Relaxed structures from a DFT study of interstitial H in amorphous In-Ga-Zn oxide (In:Ga:Zn = 1:2:1)

They can include metastable forms and reference structures, such as a clean host or a free molecule. Learned potentials proposed many of the starting structures, and made any amorphous part.

A periodic cell (Ga36HIn18O99Zn18, charge +1), relaxed in r2SCAN:
172
Lattice="13.0268 0 0 0 13.0268 0 0 0 13.0268" pbc="T T T"
O 12.853 3.82 0.143
Ga 3.363 8.32 0.056
O 8.473 12.942 0.104
Ga 10.374 8.098 0.338
Ga 1.424 2.875 0.365
O 8.152 5.411 0.5
O 7.002 2.545 0.585
O 4.829 9.207 0.613
O 10.197 9.966 0.608
Ga 8.618 1.595 0.689
O 12.364 8.491 0.688
Ga 11.976 10.364 0.71
Ga 11.3 3.134 0.937
O 0.334 11.639 0.931
Ga 1.452 5.98 1.121
Zn 8.802 11.281 1.052
Ga 0.033 0.471 1.228
O 2.284 4.327 1.349
O 1.69 1.352 1.361
O 4.269 2.376 1.496
O 2.898 7.13 1.479
O 7.362 9.954 1.607
O 11.717 1.628 1.877
Ga 9.152 5.593 2.001
O 9.701 7.389 1.981
O 10.634 4.494 2.085
In 3.405 0.487 2.419
Ga 3.771 3.992 2.388
O 5.534 4.538 2.418
O 0.232 6.231 2.425
Zn 5.672 9.027 2.353
O 8.528 1.73 2.544
In 6.398 2.308 2.608
O 6.92 7.521 2.612
Ga 8.392 8.649 2.594
Zn 12.666 8.144 2.721
O 12.005 10.127 2.736
O 2.973 11.506 2.693
O 9.706 11.976 2.718
O 5.549 0.329 2.852
In 0.911 11.064 3.017
Ga 2.727 7.838 3.177
Ga 6.464 5.888 3.26
O 1.334 8.992 3.258
O 0.331 0.064 3.437
O 4.244 8.736 3.536
O 8.183 5.176 3.603
In 11.852 5.227 3.612
Ga 9.226 0.442 3.655
Ga 10.512 10.631 3.696
Zn 12.101 1.561 3.755
O 9.21 9.395 4.026
O 3.22 3.914 4.189
O 12.564 3.391 4.304
O 3.15 0.933 4.404
Ga 6.072 12.525 4.4
In 3.487 10.384 4.497
O 12.079 7.117 4.58
O 6.099 2.637 4.664
O 2.4 6.776 4.656
O 5.566 10.809 4.705
O 7.792 0.13 4.788
O 10.659 0.765 4.763
O 5.557 6.272 4.769
Zn 1.398 3.739 4.943
Zn 4.267 2.282 5.086
Zn 3.81 5.518 5.15
O 1.629 11.13 5.138
In 1.428 0.237 5.341
Ga 8.623 4.589 5.368
O 11.197 10.994 5.413
O 10.451 5.03 5.471
Ga 0.735 6.993 5.463
O 8.613 2.808 5.722
Ga 7.158 1.605 5.833
O 5.627 0.246 6.094
O 1.214 2.214 6.109
Zn 11.776 3.537 6.123
O 0.678 5.228 6.101
Zn 10.805 6.928 6.081
Ga 11.201 12.976 6.348
O 3.765 9.244 6.4
Ga 6.145 6.485 6.483
In 5.991 9.89 6.535
O 0.585 8.43 6.556
In 0.204 10.476 6.622
O 7.589 5.381 6.75
O 9.489 8.141 6.83
In 9.835 10.161 6.775
O 12.968 12.605 6.783
O 4.418 5.853 7.045
O 7.79 10.82 7.026
O 11.242 1.763 7.145
O 4.188 2.265 7.055
Zn 3.224 7.443 7.253
O 2.688 0.175 7.375
Zn 9.377 2.292 7.445
O 6.316 8.052 7.395
Ga 4.523 12.99 7.51
Ga 2.308 2.12 7.572
H 4.894 2.708 7.589
O 10.001 12.207 7.568
O 7.695 1.167 7.654
Ga 8.197 12.406 7.906
O 12.335 3.942 8
Ga 0.909 4.995 8.03
O 11.364 6.744 8.129
O 11.758 9.804 8.073
Ga 3.325 9.938 8.108
O 4.865 11.082 8.061
O 2.404 3.85 8.227
O 1.676 6.683 8.196
O 1.675 10.619 8.283
Zn 12.954 8.027 8.406
Zn 4.287 4.612 8.541
Ga 12.35 2.152 8.614
Ga 9.815 7.738 8.602
O 9.265 3.713 8.705
O 5.917 3.445 8.771
Zn 10.822 4.989 8.815
O 1.076 1.693 9.01
In 7.494 4.908 8.953
O 3.691 8.379 9.043
In 1.439 12.568 9.019
O 4.824 0.472 9.246
Zn 5.62 7.953 9.308
O 8.818 6.519 9.508
O 7.56 12.189 9.613
In 6.471 1.659 9.736
O 9.713 9.281 9.677
Zn 6.033 11.008 9.722
O 5.981 6.143 9.88
O 12.66 12.312 9.866
In 11.413 10.641 9.982
O 11.327 1.86 10.093
O 0.724 4.982 10.07
O 3.453 5.061 10.239
Zn 2.066 3.584 10.293
In 2.189 6.848 10.271
O 0.375 7.954 10.326
O 6.57 9.212 10.442
In 9.621 2.905 10.747
O 10.753 4.685 10.745
O 8.19 1.396 10.818
Ga 8.38 9.221 10.94
O 2.428 12.4 10.928
O 10.345 12.22 11.011
Ga 4.171 12.964 10.983
Ga 11.801 0.37 11.094
O 7.911 4.295 11.111
Ga 4.819 5.729 11.242
Ga 8.541 12.559 11.265
O 5.179 11.516 11.412
O 5.071 1.443 11.597
In 9.18 6.02 11.574
In 12.476 5.372 11.674
O 3.825 7.215 11.692
O 12.541 10.244 11.791
O 8.094 10.778 11.911
O 2.603 2.838 11.985
Ga 0.365 8.475 12.109
Zn 1.342 11.237 12.076
O 8.776 7.989 12.22
O 5.263 4.391 12.444
O 12.773 0.922 12.481
O 1.042 6.559 12.453
O 10.978 6.566 12.523
O 1.969 9.367 12.524
Ga 4.355 2.731 12.64
In 6.232 10.2 12.618
Ga 7.088 4.144 12.773
O 9.88 2.676 12.893

A periodic cell (Ga36HIn18O99Zn18, charge +1), relaxed in HSE06:
172
Lattice="13.0268 0 0 0 13.0268 0 0 0 13.0268" pbc="T T T"
Ga 3.358 8.315 0.052
O 8.48 12.937 0.086
O 12.852 3.818 0.152
Ga 10.37 8.103 0.318
Ga 1.44 2.908 0.395
O 8.182 5.387 0.492
O 6.999 2.548 0.588
O 4.83 9.2 0.583
O 10.203 9.963 0.592
Ga 8.607 1.585 0.681
O 12.363 8.49 0.704
Ga 11.98 10.356 0.723
Ga 11.298 3.124 0.935
O 0.313 11.656 0.936
Zn 8.799 11.272 1.046
Ga 0.024 0.482 1.14
Ga 1.454 5.995 1.138
O 1.675 1.351 1.343
O 2.286 4.344 1.38
O 4.254 2.378 1.498
O 2.888 7.15 1.489
O 7.354 9.937 1.58
O 11.74 1.616 1.858
O 9.694 7.375 1.944
Ga 9.157 5.582 2.002
O 10.649 4.497 2.081
Zn 5.658 8.993 2.322
In 3.375 0.491 2.437
Ga 3.777 3.989 2.404
O 5.534 4.533 2.418
O 0.229 6.233 2.434
O 8.508 1.7 2.533
In 6.389 2.28 2.599
O 6.912 7.501 2.585
Ga 8.381 8.63 2.556
Zn 12.671 8.153 2.73
O 11.999 10.147 2.74
O 2.948 11.522 2.708
O 9.67 11.951 2.731
O 5.52 0.326 2.852
In 0.892 11.093 3.037
Ga 2.712 7.868 3.181
Ga 6.467 5.877 3.256
O 1.326 9.021 3.254
O 0.359 0.071 3.507
O 4.231 8.764 3.523
O 8.188 5.183 3.603
In 11.863 5.222 3.611
Ga 9.207 0.423 3.654
Zn 12.111 1.545 3.74
Ga 10.491 10.609 3.698
O 9.207 9.354 3.984
O 3.225 3.923 4.197
O 12.563 3.394 4.304
O 3.15 0.938 4.413
Ga 6.041 12.55 4.412
In 3.481 10.394 4.5
O 6.099 2.617 4.641
O 12.09 7.095 4.589
O 10.649 0.756 4.741
O 2.396 6.801 4.656
O 5.536 10.841 4.743
O 7.767 0.135 4.783
O 5.569 6.275 4.764
Zn 1.398 3.726 4.954
Zn 4.27 2.283 5.103
Zn 3.81 5.542 5.135
O 1.639 11.123 5.16
In 1.443 0.228 5.364
Ga 8.623 4.598 5.373
O 11.168 10.978 5.411
O 10.446 5.035 5.468
Ga 0.738 6.989 5.479
O 8.599 2.823 5.732
Ga 7.16 1.612 5.827
O 5.606 0.279 6.103
O 1.232 2.203 6.117
Zn 11.764 3.545 6.12
O 0.702 5.226 6.112
Zn 10.807 6.931 6.086
Ga 11.198 12.971 6.321
O 3.771 9.25 6.403
Ga 6.148 6.486 6.477
In 5.998 9.9 6.537
O 0.561 8.43 6.561
In 0.213 10.475 6.642
O 7.588 5.387 6.754
O 9.512 8.16 6.85
In 9.85 10.173 6.81
O 12.956 12.59 6.767
O 4.425 5.855 7.036
O 7.797 10.819 7.023
O 11.236 1.77 7.116
O 4.172 2.312 7.064
Zn 3.243 7.445 7.266
O 2.705 0.18 7.407
O 6.308 8.059 7.374
Zn 9.368 2.292 7.45
O 9.998 12.22 7.547
Ga 4.533 12.971 7.527
O 7.694 1.161 7.643
Ga 2.301 2.112 7.59
H 4.899 2.702 7.601
Ga 8.2 12.408 7.898
O 12.336 3.944 8.004
Ga 0.912 4.991 8.04
O 11.367 6.741 8.143
O 11.76 9.817 8.09
Ga 3.335 9.939 8.102
O 4.875 11.08 8.064
O 1.683 6.679 8.195
O 2.385 3.83 8.272
O 1.694 10.633 8.279
Zn 12.955 8.019 8.417
Zn 4.278 4.597 8.517
Ga 12.337 2.148 8.587
Ga 9.828 7.734 8.612
O 9.262 3.71 8.718
O 5.929 3.45 8.783
Zn 10.826 4.984 8.844
O 1.043 1.658 8.986
In 7.502 4.907 8.96
O 3.703 8.386 9.042
In 1.444 12.562 9.036
O 4.857 0.461 9.253
Zn 5.636 7.953 9.3
O 8.846 6.495 9.505
O 7.585 12.176 9.605
In 6.468 1.677 9.746
O 9.725 9.262 9.7
Zn 6.049 11.017 9.735
O 6.01 6.153 9.895
O 12.679 12.27 9.883
O 11.289 1.833 10.043
In 11.423 10.617 10.006
O 0.723 5.006 10.083
O 3.471 5.09 10.215
Zn 2.081 3.634 10.324
In 2.2 6.862 10.26
O 0.416 7.975 10.332
O 6.576 9.216 10.438
O 8.183 1.394 10.807
In 9.618 2.896 10.751
O 10.761 4.657 10.777
Ga 8.379 9.215 10.947
O 2.444 12.395 10.929
Ga 11.786 0.359 11.046
O 10.343 12.205 10.984
Ga 4.183 12.965 10.987
O 7.923 4.294 11.114
Ga 4.829 5.737 11.233
Ga 8.545 12.55 11.253
O 5.196 11.53 11.425
O 5.051 1.462 11.586
In 9.189 6.018 11.568
In 12.481 5.364 11.686
O 3.809 7.201 11.696
O 12.54 10.225 11.804
O 8.086 10.773 11.907
O 2.607 2.881 12.011
Ga 0.362 8.459 12.124
Zn 1.348 11.212 12.066
O 8.758 7.974 12.218
O 12.743 0.937 12.425
O 5.274 4.397 12.433
O 11.003 6.639 12.42
O 1.029 6.554 12.473
O 1.964 9.357 12.532
Ga 4.359 2.743 12.648
In 6.233 10.201 12.614
Ga 7.095 4.143 12.768
O 9.878 2.661 12.898

A periodic cell (Ga36HIn18O99Zn18, charge -1), relaxed in r2SCAN:
172
Lattice="13.0268 0 0 0 13.0268 0 0 0 13.0268" pbc="T T T"
Ga 3.395 8.066 0.091
O 8.528 12.98 0.087
Ga 1.271 2.702 0.19
O 12.828 3.887 0.153
O 3.394 12.606 0.207
Ga 10.45 8.067 0.348
O 7.029 2.561 0.528
O 8.115 5.437 0.461
O 4.622 9.388 0.56
Ga 8.652 1.63 0.673
Zn 2.906 10.808 0.667
O 12.378 8.466 0.809
Ga 11.882 10.338 0.758
Ga 11.295 3.165 0.936
O 10.105 9.867 0.866
Zn 8.761 11.295 1.02
Ga 1.423 5.883 1.115
O 0.074 11.678 1.099
O 2.28 4.261 1.186
Ga 0.007 0.489 1.329
O 4.291 2.413 1.402
O 1.568 1.498 1.545
O 7.263 9.954 1.487
O 2.963 6.953 1.551
O 11.617 1.622 1.872
Ga 9.114 5.586 1.965
O 9.678 7.352 1.96
O 10.59 4.489 2.089
In 3.409 0.44 2.161
Ga 3.722 4.005 2.28
O 5.48 4.592 2.334
Zn 5.639 9.068 2.267
O 6.867 7.53 2.442
O 8.519 1.755 2.517
In 6.354 2.302 2.521
O 0.313 6.174 2.506
Ga 8.372 8.656 2.45
O 2.823 11.369 2.591
O 5.55 0.302 2.729
O 9.662 11.95 2.722
Zn 12.663 8.119 2.767
O 11.933 10.032 2.894
In 0.74 11.043 3.111
Ga 6.42 5.927 3.173
Ga 2.716 7.774 3.192
O 1.348 8.957 3.314
O 4.228 8.734 3.447
O 0.24 0.071 3.513
Ga 9.201 0.44 3.614
O 8.138 5.221 3.562
In 11.797 5.266 3.594
Ga 10.397 10.58 3.742
Zn 12.035 1.601 3.762
O 9.05 9.376 3.959
O 3.174 3.934 4.093
O 3.186 0.872 4.213
O 12.496 3.428 4.261
Ga 6.007 12.569 4.322
O 12.065 7.142 4.548
In 3.438 10.314 4.495
O 6.064 2.705 4.552
O 7.741 0.153 4.702
O 5.567 6.323 4.715
O 2.433 6.789 4.74
O 5.484 10.868 4.713
O 10.603 0.779 4.763
Zn 1.351 3.788 4.82
Zn 4.225 2.269 5.005
Zn 3.86 5.463 5.083
O 1.627 11.151 5.123
In 1.486 0.266 5.261
Ga 8.604 4.651 5.318
O 11.131 11.015 5.446
O 10.428 5.102 5.458
Ga 0.724 7.02 5.457
O 8.597 2.869 5.637
Ga 7.15 1.657 5.724
O 5.58 0.43 5.936
O 1.149 2.237 5.959
O 0.587 5.237 6.044
Zn 11.785 3.62 6.107
Zn 10.839 6.998 6.076
O 3.709 9.171 6.345
Ga 11.215 12.996 6.323
Ga 6.14 6.501 6.447
O 0.435 8.467 6.506
In 6.057 9.952 6.524
In 0.216 10.509 6.618
O 7.601 5.422 6.722
O 12.996 12.627 6.779
O 9.557 8.208 6.851
O 7.858 10.917 6.943
O 4.068 2.446 7.011
O 4.449 5.774 6.977
In 9.893 10.236 6.96
O 11.251 1.814 7.092
Zn 3.282 7.372 7.17
O 2.722 0.242 7.291
O 6.32 8.072 7.346
Ga 4.547 0.606 7.409
Ga 2.199 2.189 7.447
Zn 9.368 2.332 7.356
O 7.752 1.19 7.528
O 10.078 12.293 7.639
Ga 8.24 12.477 7.896
O 12.302 3.998 8.009
Ga 0.843 5.077 7.992
O 1.643 6.748 8.078
O 11.461 6.807 8.14
Ga 3.39 9.884 8.072
O 4.962 10.836 8.088
O 2.262 3.883 8.175
Zn 4.319 4.212 8.204
O 11.838 9.903 8.158
O 1.747 10.62 8.238
Zn 0.001 8.113 8.445
Ga 12.321 2.196 8.575
Ga 9.904 7.784 8.612
O 9.306 3.711 8.672
Zn 10.79 5.065 8.819
O 1.024 1.66 8.884
O 6.021 3.542 8.921
In 7.554 4.959 8.932
In 1.481 12.58 8.891
O 5.248 0.333 9.028
O 3.717 8.287 9.006
Zn 5.689 8.068 9.296
O 9.006 6.46 9.462
O 9.709 9.369 9.588
Zn 5.96 11.448 9.602
O 7.816 12.027 9.614
In 6.452 1.759 9.833
O 6.22 6.306 9.939
O 3.59 5.092 9.958
O 11.418 1.857 10.113
O 0.788 5.117 10.06
In 2.3 6.895 10.144
In 11.494 10.698 10.076
O 12.921 12.263 10.1
Zn 2.159 3.728 10.227
O 0.601 8.117 10.343
H 2.845 12.811 10.43
O 6.609 9.216 10.553
In 9.671 2.894 10.707
O 10.816 4.677 10.734
O 8.242 1.378 10.763
Ga 8.43 9.289 10.914
Ga 4.919 5.689 11.032
O 7.983 4.294 11.092
O 10.517 12.323 11.116
Ga 12.017 0.441 11.163
Ga 8.663 12.564 11.255
O 5.221 11.56 11.365
O 5.018 1.511 11.501
In 9.231 6.01 11.573
Ga 4.048 12.935 11.557
In 12.523 5.409 11.671
O 3.877 7.104 11.67
O 2.547 2.826 11.877
O 12.164 9.944 11.882
O 8.196 10.802 11.96
O 8.942 8.012 12.126
Ga 0.419 8.563 12.169
O 5.274 4.391 12.315
O 1.044 6.623 12.501
In 6.228 10.165 12.492
O 12.952 1.155 12.551
Ga 4.295 2.79 12.572
O 11.003 6.471 12.619
Ga 7.084 4.155 12.712
O 2.036 9.287 12.832
O 9.904 2.704 12.86

A periodic cell (Ga36HIn18O99Zn18, charge -1), relaxed in HSE06:
172
Lattice="13.0268 0 0 0 13.0268 0 0 0 13.0268" pbc="T T T"
Ga 3.397 8.08 0.077
O 8.543 12.976 0.055
O 12.838 3.883 0.168
O 3.394 12.607 0.235
Ga 1.371 2.863 0.326
Ga 10.46 8.067 0.342
O 7.016 2.56 0.526
O 8.145 5.426 0.469
Ga 8.641 1.62 0.646
O 4.624 9.391 0.552
Zn 2.9 10.806 0.701
O 12.384 8.472 0.798
O 10.122 9.873 0.834
Ga 11.896 10.336 0.754
Ga 11.293 3.156 0.927
Zn 8.758 11.285 0.997
Ga 12.993 0.503 1.116
Ga 1.42 5.948 1.141
O 0.058 11.697 1.122
O 2.27 4.315 1.294
O 4.272 2.432 1.424
O 1.524 1.47 1.485
O 7.265 9.939 1.464
O 2.956 6.998 1.554
O 11.643 1.608 1.836
O 9.68 7.354 1.944
Ga 9.134 5.586 1.973
O 10.612 4.493 2.09
In 3.374 0.436 2.184
Ga 3.758 4.022 2.329
O 5.49 4.621 2.329
Zn 5.637 9.054 2.252
O 6.867 7.529 2.442
Ga 8.367 8.649 2.432
O 8.505 1.725 2.489
In 6.357 2.249 2.511
O 0.285 6.204 2.505
O 2.804 11.382 2.612
O 5.52 0.286 2.729
O 9.637 11.937 2.711
Zn 12.662 8.144 2.781
O 11.936 10.049 2.881
In 0.723 11.091 3.142
Ga 6.437 5.931 3.183
Ga 2.706 7.819 3.192
O 1.341 8.996 3.301
O 4.221 8.766 3.445
O 0.269 0.06 3.635
Ga 9.197 0.428 3.6
O 8.156 5.239 3.569
In 11.816 5.256 3.602
Zn 12.076 1.566 3.719
Ga 10.389 10.576 3.719
O 9.056 9.364 3.933
O 3.197 3.948 4.123
O 3.171 0.893 4.216
O 12.517 3.422 4.247
Ga 5.987 12.575 4.329
O 6.069 2.683 4.518
In 3.436 10.318 4.518
O 12.08 7.121 4.57
O 7.724 0.156 4.676
O 10.604 0.777 4.726
O 5.587 6.329 4.723
O 2.422 6.802 4.709
Zn 1.363 3.771 4.84
O 5.464 10.885 4.752
Zn 4.23 2.276 5.013
Zn 3.86 5.509 5.084
O 1.649 11.139 5.158
In 1.506 0.256 5.313
Ga 8.611 4.658 5.324
O 11.113 11.01 5.42
O 10.435 5.089 5.453
Ga 0.735 7.014 5.471
O 8.583 2.882 5.642
Ga 7.158 1.656 5.707
O 5.57 0.452 5.933
O 1.161 2.233 5.987
Zn 11.787 3.59 6.089
O 0.628 5.234 6.059
Zn 10.841 6.981 6.086
Ga 11.218 12.975 6.277
O 3.711 9.167 6.361
Ga 6.15 6.504 6.454
O 0.467 8.466 6.518
In 6.061 9.957 6.536
O 7.606 5.427 6.729
In 0.243 10.503 6.654
O 12.984 12.601 6.778
O 9.565 8.208 6.856
In 9.898 10.228 6.923
O 7.865 10.901 6.931
O 11.246 1.811 7.05
O 4.059 2.457 7.018
O 4.458 5.781 6.98
Zn 3.295 7.375 7.207
O 2.728 0.25 7.324
O 6.315 8.079 7.34
Ga 4.549 0.634 7.409
Zn 9.362 2.325 7.357
O 7.76 1.17 7.495
Ga 2.195 2.184 7.476
O 10.073 12.279 7.591
Ga 8.249 12.465 7.874
O 12.311 3.986 8.001
Ga 0.857 5.055 8.002
O 1.65 6.727 8.096
O 11.452 6.796 8.145
Ga 3.4 9.885 8.079
O 11.826 9.874 8.144
O 4.97 10.829 8.094
O 2.265 3.859 8.23
Zn 4.323 4.219 8.213
O 1.769 10.636 8.256
Zn -0.001 8.084 8.445
Ga 12.306 2.176 8.538
Ga 9.901 7.777 8.612
O 9.299 3.707 8.677
Zn 10.803 5.046 8.834
O 0.996 1.635 8.88
O 6.03 3.543 8.94
In 7.563 4.954 8.941
In 1.489 12.579 8.922
O 5.239 0.366 9.029
O 3.718 8.293 9.021
Zn 5.698 8.065 9.298
O 9.018 6.445 9.469
O 9.711 9.336 9.615
Zn 5.932 11.5 9.599
O 7.791 12.042 9.589
In 6.438 1.77 9.854
O 6.218 6.293 9.925
O 11.332 1.811 10.021
O 3.595 5.106 9.967
O 12.88 12.226 10.031
O 0.784 5.122 10.079
In 2.304 6.895 10.147
In 11.489 10.646 10.062
Zn 2.165 3.755 10.274
O 0.616 8.111 10.347
H 2.828 12.822 10.459
O 6.61 9.172 10.592
In 9.662 2.892 10.704
O 8.224 1.384 10.764
O 10.83 4.654 10.75
Ga 8.429 9.269 10.933
Ga 4.928 5.695 11.035
O 10.47 12.265 11.032
Ga 11.938 0.396 11.058
O 7.997 4.303 11.103
Ga 8.641 12.55 11.226
O 5.205 11.559 11.369
O 5.003 1.512 11.514
In 9.251 6.005 11.573
Ga 4.043 12.934 11.593
In 12.53 5.399 11.685
O 3.872 7.096 11.675
O 12.192 9.96 11.875
O 8.168 10.798 11.945
O 2.574 2.907 11.951
O 8.95 7.995 12.133
Ga 0.427 8.572 12.163
O 5.299 4.4 12.315
O 12.83 1.126 12.425
O 1.043 6.62 12.511
In 6.217 10.158 12.477
Ga 4.333 2.802 12.596
O 11.021 6.487 12.586
Ga 7.104 4.163 12.723
O 2.042 9.296 12.822
O 9.889 2.714 12.861

A periodic cell (Ga36In18O99Zn18), relaxed in r2SCAN:
171
Lattice="13.0268 0 0 0 13.0268 0 0 0 13.0268" pbc="T T T"
O 12.813 3.87 0.145
Ga 3.365 8.05 0.094
O 8.437 12.962 0.084
Ga 1.236 2.654 0.156
Ga 10.419 8.061 0.343
O 3.443 12.609 0.254
O 8.096 5.426 0.453
O 7.017 2.575 0.57
O 4.609 9.368 0.562
Ga 8.616 1.607 0.692
Zn 2.941 10.772 0.693
O 12.359 8.452 0.825
Ga 11.85 10.316 0.768
Ga 11.275 3.143 0.919
O 10.073 9.848 0.892
Zn 8.737 11.283 1.019
Ga 1.414 5.854 1.105
O 0.038 11.667 1.084
O 2.288 4.239 1.153
Ga 13.009 0.474 1.343
O 4.269 2.402 1.405
O 1.557 1.474 1.535
O 2.95 6.931 1.549
O 7.251 9.914 1.484
O 11.593 1.607 1.866
Ga 9.083 5.56 1.963
O 9.66 7.323 1.953
O 10.565 4.467 2.065
In 3.38 0.459 2.213
Ga 3.689 3.985 2.3
Zn 5.62 9.042 2.287
O 5.453 4.557 2.371
O 6.844 7.501 2.44
O 8.484 1.728 2.538
O 0.315 6.139 2.506
Ga 8.357 8.617 2.456
In 6.333 2.325 2.559
O 2.8 11.375 2.586
O 9.604 11.925 2.738
O 5.525 0.317 2.756
Zn 12.646 8.093 2.766
O 11.908 10.018 2.905
In 0.716 11.027 3.074
Ga 6.397 5.905 3.186
Ga 2.689 7.75 3.188
O 1.329 8.946 3.309
O 4.193 8.724 3.442
O 0.207 0.062 3.493
Ga 9.14 0.41 3.637
O 8.111 5.186 3.563
In 11.773 5.236 3.564
Ga 10.358 10.549 3.736
Zn 11.984 1.589 3.757
O 9.02 9.343 3.967
O 3.14 3.908 4.109
O 3.18 0.854 4.252
O 12.464 3.406 4.261
Ga 5.956 12.578 4.359
O 12.04 7.103 4.521
In 3.393 10.298 4.486
O 6.017 2.69 4.599
O 5.537 6.317 4.718
O 2.41 6.769 4.738
O 5.433 10.869 4.711
O 7.697 0.146 4.754
O 10.564 0.752 4.758
Zn 1.317 3.753 4.824
Zn 4.186 2.265 5.067
Zn 3.836 5.445 5.087
O 1.568 11.137 5.096
In 1.453 0.253 5.228
Ga 8.578 4.633 5.327
Ga 0.694 6.962 5.438
O 10.401 5.08 5.453
O 11.089 10.975 5.452
O 8.55 2.849 5.668
Ga 7.094 1.652 5.769
O 5.547 0.395 6.008
O 1.117 2.202 5.964
Zn 11.758 3.634 6.108
O 0.564 5.197 6.052
Zn 10.821 6.98 6.059
O 3.682 9.17 6.335
Ga 11.139 13 6.328
Ga 6.114 6.49 6.448
O 0.359 8.397 6.485
In 5.986 9.947 6.522
In 0.094 10.414 6.477
O 7.581 5.421 6.724
O 12.923 12.573 6.747
O 9.537 8.183 6.838
O 4.422 5.757 6.981
In 9.836 10.213 6.977
O 7.8 10.893 6.957
O 11.212 1.802 7.098
O 4.022 2.387 7.065
Zn 3.265 7.365 7.166
O 2.65 0.188 7.272
O 6.279 8.07 7.338
Zn 9.335 2.33 7.373
Ga 4.471 0.518 7.463
Ga 2.157 2.161 7.464
O 7.686 1.19 7.597
O 10.018 12.284 7.633
Ga 8.187 12.453 7.895
O 12.265 4.003 8.015
Ga 0.818 5.072 8.004
Ga 3.317 9.894 8.049
O 1.626 6.741 8.074
O 11.452 6.792 8.141
O 11.808 9.916 8.142
O 4.878 10.885 8.074
O 2.218 3.852 8.203
Zn 4.286 4.191 8.207
O 1.639 10.553 8.154
Zn 13.014 8.117 8.447
Ga 12.265 2.223 8.587
Ga 9.895 7.757 8.594
In 1.12 12.515 8.572
O 9.28 3.698 8.689
O 0.946 1.598 8.848
Zn 10.759 5.064 8.841
O 6.005 3.539 8.892
In 7.532 4.958 8.932
O 3.685 8.31 8.993
O 5.107 0.337 9.138
Zn 5.653 8.058 9.276
O 8.996 6.447 9.464
O 9.692 9.359 9.548
Zn 5.899 11.426 9.601
O 7.741 12.038 9.616
In 6.507 1.728 9.69
O 6.206 6.312 9.933
O 3.578 5.101 9.957
O 11.393 1.834 10.125
O 0.765 5.124 10.061
In 2.282 6.91 10.137
In 11.482 10.665 10.089
Zn 2.15 3.755 10.243
O 12.957 12.206 10.169
O 0.585 8.13 10.346
O 6.597 9.206 10.523
O 8.228 1.356 10.747
In 9.645 2.878 10.724
O 10.794 4.653 10.753
Ga 8.43 9.269 10.875
Ga 4.905 5.71 11.03
O 7.954 4.281 11.088
O 10.501 12.31 11.106
Ga 12.011 0.421 11.165
Ga 8.642 12.545 11.252
O 5.306 11.507 11.438
O 5.15 1.624 11.587
In 9.204 5.999 11.577
In 12.502 5.405 11.673
O 3.864 7.131 11.652
O 2.536 2.796 11.857
O 12.106 9.899 11.896
O 8.214 10.77 11.94
Ga 4.601 13.012 12.006
O 8.89 8.006 12.124
Ga 0.398 8.549 12.182
O 5.25 4.444 12.345
O 1.031 6.617 12.501
In 6.29 10.01 12.512
O 12.943 1.145 12.554
Ga 4.249 2.879 12.599
O 10.986 6.493 12.584
Ga 7.062 4.142 12.707
O 2.017 9.286 12.848
O 9.876 2.659 12.864
